Relaxed crystal structures

Al (Im-3m), relaxed in r2SCAN:
{"group": "Im-3m", "cell": {"a": 3.189}, "sites": [["Al", "2a", 0, 0, 0]]}

Os2AlSi (Fm-3m), relaxed in r2SCAN:
{"group": "Fm-3m", "cell": {"a": 5.913}, "sites": [["Al", "4a", 0, 0, 0], ["Si", "4b", 0.5, 0.5, 0.5], ["Os", "8c", 0.25, 0.25, 0.25]]}

AlSiCN (R3m), relaxed in r2SCAN:
{"group": "R3m", "cell": {"a": 3.086, "c": 30.217}, "sites": [["Si", "3a", 0, 0, 0], ["N", "3a", 0, 0, 0.0597], ["Al", "3a", 0, 0, 0.4146], ["N", "3a", 0, 0, 0.4761], ["Al", "3a", 0, 0, 0.8318], ["C", "3a", 0, 0, 0.8979], ["Si", "3a", 0, 0, 0.2502], ["C", "3a", 0, 0, 0.3146]]}

Os2AlSi (P4/mmm), relaxed in r2SCAN:
{"group": "P4/mmm", "cell": {"a": 2.954, "c": 5.955}, "sites": [["Al", "1a", 0, 0, 0], ["Si", "1b", 0, 0, 0.5], ["Os", "2h", 0.5, 0.5, 0.2621]]}

Os2AlSi (Fm-3m), relaxed in PBE:
{"group": "Fm-3m", "cell": {"a": 5.958}, "sites": [["Al", "4a", 0, 0, 0], ["Si", "4b", 0.5, 0.5, 0.5], ["Os", "8c", 0.25, 0.25, 0.25]]}

Os2BeAl (Fm-3m), relaxed in r2SCAN:
{"group": "Fm-3m", "cell": {"a": 5.819}, "sites": [["Al", "4a", 0, 0, 0], ["Be", "4b", 0.5, 0.5, 0.5], ["Os", "8c", 0.25, 0.25, 0.25]]}

Os2AlSi (P21), relaxed in r2SCAN:
{"group": "P2_1", "cell": {"a": 4.778, "b": 4.794, "c": 4.749, "beta": 88.49}, "sites": [["Os", "2a", 0.1392, 0.135, 0.8918], ["Os", "2a", 0.6331, 0.3646, 0.622], ["Al", "2a", 0.8456, 0.8479, 0.5925], ["Si", "2a", 0.3336, 0.6594, 0.9023]]}

Os2AlSi (Pmma), relaxed in r2SCAN:
{"group": "Pmma", "cell": {"a": 4.204, "b": 2.961, "c": 8.359}, "sites": [["Al", "2e", 0.25, 0, 0.1216], ["Si", "2e", 0.25, 0, 0.6293], ["Os", "2f", 0.25, 0.5, 0.3862], ["Os", "2f", 0.25, 0.5, 0.8643]]}
